Relaxed surfaces of Ca6Sb2CO (Fm-3m)

Miller indices refer to the conventional cell with roughly a = 9.8 Å. A slab's termination, or an adsorbate's site, needn't be the most stable one. Unless it was free, the lattice is the bulk crystal's, which may come from another functional.

A (110) slab (3 C, 18 Ca, 3 O and 6 Sb atoms), relaxed in r2SCAN:
30
Lattice="6.9105 0 0 0 9.773 0 0 0 25.3673" pbc="T T F"
Ca 1.595 0 7.744
Ca 5.315 0 7.744
C 3.455 0 9.045
Ca 3.455 2.656 9.227
Ca 3.455 7.117 9.227
Sb 0 2.332 9.259
Sb 0 7.441 9.259
O 3.455 4.886 9.571
Ca 1.653 4.886 10.898
Ca 5.257 4.886 10.898
Ca 1.732 0 10.985
Ca 5.179 0 10.985
O 0 0 12.684
Sb 3.455 2.36 12.684
Ca 0 2.468 12.684
C 0 4.886 12.684
Ca 0 7.305 12.684
Sb 3.455 7.413 12.684
Ca 1.732 0 14.383
Ca 5.179 0 14.383
Ca 1.653 4.886 14.469
Ca 5.257 4.886 14.469
O 3.455 4.886 15.796
Sb 0 2.332 16.109
Ca 3.455 2.656 16.14
Ca 3.455 7.117 16.14
Sb 0 7.441 16.109
C 3.455 0 16.323
Ca 1.595 0 17.623
Ca 5.315 0 17.623

A (110) slab (3 C, 18 Ca, 3 O and 6 Sb atoms), relaxed in r2SCAN with the first 10 atoms held:
30
Lattice="6.9105 0 0 0 9.773 0 0 0 23.6674" pbc="T T F"
C 3.455 0 10.965
Sb 0 2.443 10.965
Ca 3.455 2.43 10.965
O 3.455 4.886 10.965
Sb 0 7.33 10.965
Ca 3.455 7.343 10.965
Ca 1.737 0 12.684
Ca 5.174 0 12.684
Ca 1.718 4.886 12.702
Ca 5.192 4.886 12.702
Ca 0 2.293 7.14
Ca 0 7.48 7.14
C 0 4.886 7.464
O 0 0 7.701
Sb 3.455 2.474 7.766
Sb 3.455 7.299 7.766
Ca 1.77 0 9.045
Ca 5.14 0 9.045
Ca 1.774 4.886 9.079
Ca 5.137 4.886 9.079
Ca 0 2.462 14.317
Ca 0 7.311 14.317
O 0 0 14.605
Sb 3.455 2.396 14.622
C 0 4.886 14.58
Sb 3.455 7.377 14.622
Ca 1.645 0 16.158
Ca 5.265 0 16.158
Ca 1.705 4.886 16.154
Ca 5.206 4.886 16.154

A (111) slab (6 C, 36 Ca, 6 O and 12 Sb atoms), relaxed in r2SCAN:
60
Lattice="6.9105 0 0 0 11.9694 0 0 0 31.9473" pbc="T T F"
O 0 11.959 7.97
Ca 1.674 0.962 8.793
Ca 5.236 0.962 8.793
Ca 0 10.029 8.811
Sb 0 4.097 9.004
Sb 3.455 9.846 9.031
Ca 3.455 3.98 9.063
Ca 1.711 6.997 9.098
Ca 5.199 6.997 9.098
C 3.455 2.019 10.228
C 0 7.957 10.294
Ca 3.455 11.956 11.639
Ca 1.704 2.944 11.71
Ca 5.206 2.944 11.71
Ca 1.718 9.036 11.729
Ca 5.193 9.036 11.729
Sb 0 0.006 11.811
Ca 0 5.977 11.789
Sb 3.455 5.971 11.764
O 3.455 9.977 13.149
O 0 3.986 13.156
Sb 3.455 1.999 14.544
Ca 0 1.978 14.582
Ca 1.74 4.971 14.582
Ca 5.17 4.971 14.582
Sb 0 7.975 14.55
Ca 3.455 7.971 14.559
Ca 1.72 11 14.561
Ca 5.191 11 14.561
C 0 0 15.974
C 3.455 5.985 15.974
Ca 1.72 0.969 17.386
Ca 5.191 0.969 17.386
Sb 0 3.995 17.397
Ca 3.455 3.998 17.388
Ca 1.74 6.998 17.365
Ca 5.17 6.998 17.365
Ca 0 9.991 17.366
Sb 3.455 9.97 17.403
O 3.455 1.992 18.799
O 0 7.983 18.791
Sb 0 11.964 20.136
Ca 1.718 2.933 20.219
Ca 5.193 2.933 20.219
Ca 0 5.992 20.159
Sb 3.455 5.998 20.184
Ca 1.704 9.026 20.237
Ca 5.206 9.026 20.237
Ca 3.455 0.013 20.308
C 0 4.013 21.653
C 3.455 9.95 21.719
Ca 1.711 4.973 22.849
Ca 5.199 4.973 22.849
Sb 3.455 2.123 22.916
Sb 0 7.872 22.944
Ca 3.455 7.989 22.884
Ca 0 1.941 23.137
Ca 1.674 11.007 23.154
Ca 5.236 11.007 23.154
O 0 0.011 23.977

A (210) slab (5 C, 30 Ca, 5 O and 10 Sb atoms), relaxed in r2SCAN with the first 20 atoms held:
50
Lattice="9.773 0 0 -4.8865 10.9265 0 0 0 27.0216" pbc="T T F"
Ca 4.886 0.012 11.881
Sb -2.443 5.463 11.875
Sb 2.443 5.463 11.875
Ca 4.886 10.915 11.869
O 0 2.185 12.967
Ca 2.456 2.185 12.967
C 4.886 2.185 12.967
Ca 7.317 2.185 12.967
Ca 0 7.643 12.979
Ca 4.886 7.654 12.956
Ca 0 4.382 14.066
Ca 4.886 4.359 14.054
Sb -2.443 9.834 14.06
Sb 2.443 9.834 14.06
Ca 4.886 1.099 15.141
Ca 0 1.087 15.164
Ca -2.43 6.556 15.153
C 0 6.556 15.153
Ca 2.43 6.556 15.153
O 4.886 6.556 15.153
Ca 0 2.273 7.665
Ca 2.596 4.204 8.649
Ca 7.177 4.204 8.649
C 0 4.369 8.579
Ca 4.886 10.028 8.725
O 4.886 4.512 8.859
Sb 2.325 1.109 9.675
Sb 7.448 1.109 9.675
Ca 0 6.491 9.788
Ca 4.886 6.405 9.967
C 4.886 8.732 10.617
Ca 4.886 3.065 10.707
Ca 0 3.26 10.819
Ca -2.354 8.876 10.848
Ca 2.354 8.876 10.848
O 0 8.585 10.859
Sb 2.399 3.272 16.166
Sb 7.374 3.272 16.166
Ca 4.886 8.768 16.203
Ca 0 8.68 16.391
O 0 10.82 17.012
Ca 0 5.65 17.35
Ca 4.886 5.556 17.359
Ca -2.234 10.875 17.429
Ca 2.234 10.875 17.429
C 0 0.042 17.552
Ca 0 2.255 18.165
Sb -2.53 7.639 18.179
Sb 2.53 7.639 18.179
Ca 4.886 9.292 19.321

A (100) slab (3 C, 18 Ca, 3 O and 6 Sb atoms), relaxed in r2SCAN with the first 10 atoms held:
30
Lattice="6.9105 0 0 0 6.9105 0 0 0 27.2493" pbc="T T F"
O 0 0 12.396
Ca 1.737 1.737 12.396
Ca 5.174 1.737 12.396
C 3.455 3.455 12.396
Ca 1.737 5.174 12.396
Ca 5.174 5.174 12.396
Sb 3.455 0 14.84
Sb 0 3.455 14.84
Ca 3.455 3.455 14.827
Ca 0 0 14.853
C 0 0 7.524
Ca 1.732 1.732 7.501
Ca 5.178 1.732 7.501
Ca 1.732 5.178 7.501
Ca 5.178 5.178 7.501
O 3.455 3.455 7.599
Ca 0 0 9.929
Sb 3.455 0 9.851
Sb 0 3.455 9.851
Ca 3.455 3.455 9.977
C 0 0 17.303
O 3.455 3.455 17.336
Ca 1.727 1.727 17.352
Ca 5.184 1.727 17.352
Ca 1.727 5.184 17.352
Ca 5.184 5.184 17.352
Sb 3.455 0 19.533
Sb 0 3.455 19.533
Ca 0 0 19.807
Ca 3.455 3.455 19.762
